Relaxed structures: amorphous B79N21 at 2.943 g/cm³

A learned potential made each cell by melting and quenching, and DFT then relaxed it at 0 K.

A cell of the glass, at a fixed density (B79N21), relaxed in r2SCAN+rVV10:
100
Lattice="8.6527 0 0 0 8.6527 0 0 0 8.6527" pbc="T T T"
B 1.441 1.289 0.134
N 1.068 4.122 0.166
B 5.906 4.327 0.227
B 3.825 2.642 0.305
B 3.464 8.536 0.341
B 5.76 1.124 0.418
B 7.588 2.356 0.411
B 6.997 7.07 0.38
B 8.209 8.227 0.48
B 7.375 5.3 0.557
B 0.385 5.308 0.68
B 5.828 5.974 0.697
B 4.174 6.241 0.659
N 2.496 2.221 0.922
N 2.912 5.461 0.873
B 0.024 1.067 1.123
B 1.658 3.361 1.213
N 5.048 3.435 1.208
B 1.694 6.387 1.154
B 6.187 2.446 1.545
B 6.884 6.4 1.999
B 3.155 8.354 1.987
B 7.967 2.425 2.086
B 8.189 5.304 2.099
B 5.168 6.688 2.076
B 5.641 0.982 2.237
B 2.58 1.423 2.174
B 2.92 4.746 2.277
N 2.105 7.259 2.387
B 4.433 3.959 2.509
B 0.721 1.309 2.589
N 1.637 3.827 2.565
B 4.976 8.172 2.738
B 0.078 3.928 2.899
B 0.816 7.702 2.902
B 3.941 0.721 3.03
B 4.226 5.677 2.99
B 8.167 6.656 3.134
B 6.594 2.075 3.204
B 1.822 2.501 3.213
B 3.47 2.258 3.442
B 2.663 6.18 3.401
N 0.555 0.268 3.639
B 6.519 0.388 3.568
B 7.862 8.155 3.685
B 5.402 4.745 3.905
B 4.712 3.199 4.025
B 0.367 5.629 4.291
N 8.42 4.244 4.388
N 1.798 5.632 4.379
B 4.815 8.425 4.528
B 4.383 5.909 4.59
B 3.622 1.102 4.716
B 2.3 2.173 4.717
B 1.087 0.992 4.822
B 7.248 1.693 4.759
B 6.222 2.995 4.834
B 6.892 4.561 4.784
B 8.004 6.839 4.868
B 4.194 4.276 5.236
B 6.348 0.36 5.293
N 8.6 1.922 5.349
B 2.402 4.76 5.393
B 0.347 3.404 5.532
B 4.739 2.653 5.675
N 1.93 3.337 5.668
B 4.669 7.023 5.753
B 4.896 0.985 5.871
N 1.189 0.061 6.021
B 6.981 5.932 5.994
B 7.086 7.718 6.019
B 3.745 8.47 5.996
B 0.29 7.514 6.111
B 6.253 1.839 6.169
B 3.699 5.562 6.16
B 6.911 4.317 6.544
N 5.905 6.846 6.563
B 0.276 1.195 6.664
N 8.363 4.013 6.844
B 4.472 4.045 6.918
B 2.341 8.521 6.873
B 2.436 2.598 6.958
B 2.162 5.844 6.981
B 3.426 7.048 6.987
B 3.752 1.275 7.072
N 0.763 6.514 7.144
B 7.803 0.029 7.254
B 8.233 5.509 7.263
N 5.813 4.096 7.468
N 1.098 2.08 7.56
B 6.999 1.48 7.656
N 3.343 3.563 7.829
B 0.167 3.195 7.998
B 5.642 7.235 7.985
B 2.448 4.728 8.236
N 4.145 7.346 8.294
N 2.065 8.603 8.338
B 6.661 8.563 8.42
N 4.335 1.269 8.499
B 0.954 7.389 8.517

A cell of the glass, at a fixed density (B79N21), relaxed in r2SCAN+rVV10:
100
Lattice="8.6527 0 0 0 8.6527 0 0 0 8.6527" pbc="T T T"
B 6.075 6.453 0.033
B 0.245 5.974 0.074
B 5.697 3.966 0.196
B 3.773 5.427 0.278
N 2.945 6.779 0.501
B 2.993 1.071 0.622
B 1.037 4.529 0.582
N 5.535 7.697 0.635
B 7.021 3.073 0.721
N 7.514 6.054 0.671
B 2.735 3.964 0.786
N 5.197 5.289 0.755
B 1.139 1.224 0.941
B 0.456 8.301 0.919
B 5.49 2.347 1.022
B 7.218 4.678 1.048
B 3.824 2.624 1.277
B 2.283 5.667 1.258
B 3.225 8.077 1.277
N 7.889 8.327 1.638
B 8.563 3.826 1.705
B 1.818 0.097 1.964
B 0.082 2.18 1.969
B 7.571 6.921 1.994
B 5.355 7.553 2.001
B 6.754 2.226 2.212
B 5.657 5.312 2.313
B 2.581 3.215 2.359
B 7.662 0.768 2.621
B 1.652 1.728 2.561
N 4.047 7.858 2.558
B 7.037 4.195 2.655
N 2.274 5.973 2.735
N 6.281 6.742 2.741
B 1.272 7.109 2.854
N 8.608 6.41 2.992
B 3.287 1.871 3.108
B 0.013 4.895 3.078
B 4.403 0.584 3.176
B 6.078 1.176 3.331
B 1.91 4.568 3.346
B 3.502 6.604 3.373
B 4.536 5.131 3.572
B 0.283 1.696 3.692
B 6.526 3.019 3.72
B 3.433 3.843 3.75
B 1.233 8.09 4.223
B 8.159 0.234 4.336
B 7.538 4.45 4.266
B 6.591 6.903 4.259
B 8.316 7.202 4.456
B 3.53 0.951 4.621
B 0.624 4.418 4.643
B 5.188 0.46 4.664
B 8.055 2.901 4.707
B 3.301 2.57 4.778
B 4.931 3.384 4.753
B 4.337 6.51 4.838
B 1.112 2.551 4.92
B 6.033 1.982 4.997
B 2.199 3.804 5.046
N 6.75 5.49 4.984
N 5.509 7.663 5.042
B 5.322 5.036 5.1
B 2.602 7.035 5.079
B 0.883 0.909 5.239
B 2.342 0.067 5.32
B 4.535 1.889 5.76
N 7.284 2.236 5.828
B 1.072 5.713 5.761
B 7.744 0.831 5.873
N 8.551 6.739 5.994
B 7.315 5.734 6.385
B 4.8 4.158 6.45
B 4.726 5.821 6.528
B 2.766 6.207 6.526
B 2.166 4.433 6.599
B 5.731 7.782 6.6
B 3.028 8.011 6.731
B 1.51 0.406 6.838
N 7.174 0.008 7.023
B 7.138 3.206 7.037
N 7.874 4.482 7.004
B 0.048 7.905 7.023
N 6.05 6.384 7.149
N 4.415 8.257 7.171
B 3.576 5.031 7.331
B 4.7 2.241 7.423
N 5.679 3.518 7.41
B 0.601 4.648 7.441
B 2.161 7.224 7.948
B 6.824 1.038 8.021
B 1.827 1.577 8.016
B 1.689 3.385 8
N 7.634 2.283 8.227
B 3.236 2.553 8.276
N 0.682 7.345 8.353
N 5.482 1.323 8.499
B 4.67 0.011 8.564
B 0.404 2.285 8.564

A cell of the glass, at a fixed density (B79N21), relaxed in r2SCAN+rVV10:
100
Lattice="8.6527 0 0 0 8.6527 0 0 0 8.6527" pbc="T T T"
N 2.892 3.078 0.128
B 4.519 0.891 0.24
N 6.615 5.787 0.197
B 7.822 4.893 0.333
B 4.131 3.996 0.446
B 3.85 7.715 0.391
B 5.507 8.043 0.531
B 1.905 7.623 0.558
B 3.146 1.686 0.833
B 0.594 1.985 0.907
B 1.627 3.515 0.88
B 7.392 1.587 0.973
B 3.242 6.434 0.981
B 0.743 5.081 1.114
B 1.715 0.661 1.181
B 5.847 0.923 1.379
B 7.246 3.431 1.435
B 6.249 6.641 1.405
B 6.912 8.379 1.773
B 1.822 6.275 1.883
B 4.637 6.939 1.852
B 4.489 1.804 2.004
B 3.778 5.315 2.034
B 4.679 3.642 2.123
N 6.116 3.892 2.234
B 1.188 8.012 2.207
B 1.276 2.698 2.344
B 1.626 4.461 2.347
B 8.257 2.372 2.364
B 8.584 4.119 2.363
B 2.858 1.485 2.538
B 7.083 7.048 2.758
B 5.516 0.366 2.932
B 8.368 8.06 2.958
N 4.779 7.681 3.235
B 6.511 4.685 3.265
B 2.306 0.18 3.434
B 1.949 7.124 3.435
B 4.05 2.773 3.458
N 7.932 4.838 3.5
B 4.233 4.795 3.577
B 2.319 2.628 3.745
B 7.724 1.725 3.81
B 8.194 6.334 3.782
B 5.909 6.828 3.97
N 6.14 1.136 4.063
B 1.971 4.274 4.074
B 3.579 7.872 4.101
N 8.242 0.271 4.242
N 5.567 5.258 4.184
B 5.155 2.118 4.619
N 3.182 5.028 4.619
B 1.988 1.259 4.715
B 2.768 6.474 4.795
B 8.249 4.222 4.859
B 6.892 0.161 4.986
N 8.165 2.668 5.003
B 0.932 6.332 4.961
B 3.445 2.202 5.076
N 0.952 4.731 5.14
B 3.458 0.579 5.241
B 0.69 0.327 5.306
N 6.392 7.404 5.297
B 7.754 6.555 5.526
B 0.761 1.996 5.645
N 5.817 3.03 5.742
B 5.908 4.697 5.653
N 7.397 5.052 5.922
B 3.678 7.676 5.858
B 3.602 4.673 6.014
B 7.144 2.433 6.092
N 7.081 0.909 6.326
N 3.596 3.15 6.32
B 2.097 6.944 6.298
B 5.271 7.195 6.384
B 0.423 7.541 6.363
B 1.189 4.349 6.615
B 4.811 5.61 6.698
B 8.495 0.578 6.846
N 1.29 2.779 6.827
B 3.521 0.384 6.937
B 4.926 2.761 6.963
B 6.021 0.501 7.176
B 8.057 4.486 7.189
B 2.597 2.943 7.338
N 4.837 1.274 7.43
N 7.678 3.026 7.377
B 2.275 5.483 7.397
N 5.955 7.837 7.709
B 0.258 2.272 7.77
B 1.269 6.852 7.768
B 5.443 5.05 8.107
B 0.65 5.226 8.073
B 8.546 7.802 8.087
N 5.397 3.527 8.231
B 3.778 5.569 8.186
B 7.078 7.113 8.308
B 2.83 0.3 8.486
B 8.572 0.821 8.574
B 6.78 3.058 8.559

A cell of the glass, at a fixed density (B79N21), relaxed in r2SCAN+rVV10:
100
Lattice="8.6527 0 0 0 8.6527 0 0 0 8.6527" pbc="T T T"
N 2.68 5.768 0.099
N 3.333 8.149 0.083
B 6.47 5.789 0.215
B 5.738 0.512 0.42
B 6.758 2.018 0.446
B 0.185 6.41 0.443
N 5.063 6.302 0.511
B 2.091 3.35 0.641
B 8.201 3.997 0.604
B 5.699 3.417 0.765
N 7.433 6.776 0.817
B 7.352 0.563 0.901
B 3.877 3.703 0.98
N 6.74 4.508 1.08
B 1.444 1.86 1.56
B 2.44 5.993 1.569
B 3.197 8.306 1.647
N 0.974 6.456 1.718
B 0.163 0.687 1.791
B 4.584 0.961 1.787
B 0.647 3.596 1.923
B 4.645 2.598 2.046
B 6.011 0.208 2.099
B 4.834 6.475 2.084
B 7.306 1.604 2.196
B 2.499 4.366 2.185
B 3.024 1.347 2.276
N 3.41 6.913 2.326
B 1.779 0.271 2.439
B 7.172 6.894 2.41
B 0.637 7.687 2.547
B 6.591 4.887 2.578
B 1.089 5.236 2.628
N 5.846 7.556 2.718
B 0.156 2.159 2.809
B 4.072 3.967 2.797
N 5.095 5.156 2.865
B 5.739 1.696 2.999
B 0.338 3.955 3.6
N 2.426 1.079 3.657
B 3.058 6.816 3.886
B 8.293 7.361 3.876
B 2.849 4.184 3.973
B 7.413 4.38 3.956
B 7.157 6.057 3.964
B 1.309 7.03 4.053
B 4.539 2.994 4.192
B 1.383 2.003 4.266
B 5.488 7.766 4.288
B 5.01 5.291 4.403
B 0.064 5.649 4.405
B 8.379 1.581 4.485
N 1.56 3.514 4.517
N 3.965 7.865 4.548
B 3.3 0.534 4.711
N 3.478 5.407 4.678
B 5.89 2.06 4.781
B 7.56 2.99 4.946
N 5.959 6.404 4.86
B 6.011 3.846 4.968
B 8.026 8.642 5.046
B 6.311 0.36 5.232
B 3.978 2.07 5.524
B 0.864 1.117 5.781
N 0.477 5.509 5.825
B 1.099 4.053 5.912
B 1.31 6.786 5.907
B 3.683 7.8 6.074
B 3.219 5.399 6.222
B 2.843 0.768 6.308
B 0.364 8.125 6.342
B 5.523 1.544 6.435
B 6.587 2.993 6.375
B 6.28 6.716 6.36
B 8.288 3.291 6.509
N 2.695 6.766 6.538
B 7.338 8.032 6.557
N 2.24 4.291 6.782
B 3.468 3.476 6.922
B 5.763 4.404 6.893
N 4.942 7.51 6.919
B 8.197 5.004 7.014
N 4.347 4.73 7.112
B 5.866 0.028 7.245
B 4.003 1.904 7.151
B 1.352 0.641 7.31
B 0.501 2.075 7.251
N 6.707 5.504 7.281
B 5.991 2.733 7.842
B 0.805 7.701 7.937
B 2.979 0.791 8.017
B 2.403 7.058 8.045
B 7.851 2.723 8.062
B 1.745 4.661 8.248
N 0.282 5.11 8.343
B 4.744 7.625 8.402
B 1.622 1.848 8.526
B 3.283 2.466 8.476
B 4.091 5.193 8.632
B 7.879 7.965 8.552

A cell of the glass, at a fixed density (B79N21), relaxed in r2SCAN+rVV10:
100
Lattice="8.6527 0 0 0 8.6527 0 0 0 8.6527" pbc="T T T"
B 0.68 7.996 0.054
B 1.692 0.673 0.296
B 3.341 1.217 0.547
B 2.525 3.496 0.519
B 4.84 5.548 0.514
N 3.591 6.331 0.518
B 4.654 0.196 0.597
B 7.793 3.641 0.624
B 6.2 8.227 0.688
N 1.225 5.7 1.018
B 7.315 0.95 1.109
B 6.536 2.573 1.12
B 2.634 5.18 1.055
B 5.191 3.646 1.405
N 7.656 4.984 1.37
B 0.992 7.151 1.54
B 0.629 3.146 1.812
N 5.29 5.143 1.836
B 3.633 7.155 1.847
B 2.221 1.289 1.898
N 2.105 2.835 1.884
B 0.366 4.838 1.955
B 4.026 1.348 2.164
B 4.905 8.286 2.181
B 8.459 1.696 2.329
B 6.645 8.425 2.291
N 4.358 2.881 2.367
B 6.663 5.268 2.426
N 2.986 5.024 2.636
N 2.225 7.286 2.557
B 8.305 7.696 2.577
B 6.724 1.449 2.66
B 4.277 5.821 2.785
B 3.058 3.527 2.872
B 6.921 6.9 3.076
B 0.529 0.37 3.154
B 5.656 2.779 3.218
B 2.275 8.621 3.317
N 0.575 5.31 3.395
B 2.006 5.905 3.413
B 0.203 2.929 3.471
B 4.12 0.393 3.577
N 6.41 4.083 3.67
B 8.322 6.372 3.792
B 7.85 1.626 3.853
N 4.675 6.111 4.198
B 4.958 1.634 4.411
N 2.85 3.244 4.377
B 7.569 3.438 4.447
B 5.935 6.882 4.438
B 0.441 4.192 4.528
B 1.429 2.731 4.599
B 5.674 4.984 4.708
B 1.232 0.146 4.808
B 3.084 8.32 4.876
B 4.155 2.938 5.049
N 2.223 5.841 4.966
B 4.74 0.19 5.198
B 3.519 6.631 5.193
B 2.127 4.295 5.28
N 8.303 6.408 5.271
B 8.023 1.387 5.488
N 0.948 1.562 5.509
N 4.891 4.102 5.637
N 5.879 7.888 5.592
B 6.969 5.654 5.791
B 1.042 6.354 5.794
B 0.094 7.797 5.77
B 7.242 8.555 5.964
B 4.546 1.627 6.134
B 7.764 4.188 6.083
B 3.166 0.635 6.427
B 7.221 2.702 6.431
N 4.072 6.325 6.616
N 2.634 3.978 6.688
B 5.608 6.791 6.668
B 1.633 1.485 6.818
B 5.844 3.704 6.761
B 4.027 4.768 6.765
B 3.128 2.436 6.943
B 7.267 1.115 7.064
B 5.812 1.966 7.113
B 1.032 7.115 7.255
B 6.409 5.567 7.517
B 7.981 8.051 7.488
B 2.169 8.266 7.595
B 8.528 4.21 7.656
B 1.636 4.251 7.793
B 3.464 7.03 7.838
B 3.674 0.004 7.985
B 5.136 4.482 8.022
N 0.939 1.711 8.137
B 0.758 5.662 8.182
B 6.671 7.1 8.191
B 8.386 0.83 8.418
N 3.513 2.521 8.456
B 5.08 2.812 8.489
B 6.053 1.28 8.641
B 0.75 3.083 8.61
B 7.723 5.49 8.589

A cell of the glass, at a fixed density (B79N21), relaxed in r2SCAN+rVV10:
100
Lattice="8.6527 0 0 0 8.6527 0 0 0 8.6527" pbc="T T T"
B 4.895 0.421 0.066
B 6.446 5.443 0.112
B 7.915 7.74 0.095
N 3.782 3.016 0.303
B 3.523 1.512 0.4
N 6.256 3.101 0.6
B 2.559 5.388 0.626
N 5.098 5.17 0.72
N 7.143 6.636 0.665
B 7.448 0.539 0.784
B 2.453 3.569 0.787
B 8.177 5.472 0.786
B 4.932 3.639 1.048
B 1.866 7.607 1.222
B 4.67 7.735 1.237
B 1.804 0.643 1.252
N 8.421 3.096 1.323
B 7.232 4.107 1.283
B 7.269 2.106 1.366
B 0.325 8.417 1.488
B 6.06 0.067 1.665
B 4.49 0.729 1.755
B 6.218 7.045 1.835
B 4.8 6.086 1.892
B 1.884 4.842 2.05
N 0.433 5.508 2.081
B 3.067 8.636 2.198
N 2.161 3.343 2.283
B 0.717 6.977 2.379
N 4.69 3.59 2.533
B 3.179 5.868 2.525
B 0.755 2.751 2.551
B 0.926 1.019 2.708
N 6.868 4.609 2.651
N 6.773 2.16 2.851
B 6.029 5.805 3.046
B 2.303 7.234 3.034
B 5.85 1.007 3.138
B 3.445 2.919 3.102
B 8.448 8.273 3.096
B 6.075 3.426 3.161
B 6.804 8.084 3.171
B 4.451 4.946 3.251
B 8.229 4.907 3.256
B 3.855 1.167 3.368
B 2.452 0.242 3.719
N 0.148 3.567 3.781
B 7.614 2.628 4.161
B 2.954 6.008 4.248
B 0.538 7.225 4.217
B 0.818 0.368 4.353
B 6.459 6.872 4.459
B 3.646 3.926 4.6
B 7.98 6.016 4.621
B 6.461 0.126 4.695
B 4.965 1.079 4.68
B 3.716 2.25 4.687
N 6.253 3.536 4.678
B 2.067 7.634 4.745
B 5.232 4.665 4.831
B 0.963 4.046 5.012
N 2.424 4.754 4.974
B 7.923 1.281 5.111
B 5.075 6.423 5.258
B 5.206 2.807 5.409
N 8.597 5.108 5.733
B 3.325 6.98 5.672
B 0.877 1.465 5.834
N 1.375 2.883 5.87
B 5.385 0.106 6.012
B 2.765 2.205 6.03
B 0.371 6.611 5.983
B 7.03 0.399 6.317
B 2.678 5.091 6.481
B 5.298 5.428 6.555
B 4.751 7.36 6.624
B 1.984 6.647 6.745
B 8.097 1.743 6.761
B 2.398 0.79 6.916
N 5.275 2.656 6.942
B 7.953 4.633 6.967
B 2.067 3.427 7.085
B 8.487 7.757 7.116
B 3.072 7.935 7.12
N 4.04 4.859 7.168
B 0.761 0.678 7.32
B 5.406 1.168 7.264
N 7.857 3.077 7.365
B 3.946 3.33 7.424
N 6.488 4.938 7.359
B 6.412 3.336 7.744
B 7.8 0.43 7.775
B 1.573 5.404 7.837
N 0.216 4.987 8.194
B 4.239 7.431 8.243
B 1.878 1.428 8.44
N 1.566 2.93 8.395
B 4.016 5.663 8.472
B 2.505 6.874 8.459
B 0.187 3.38 8.551
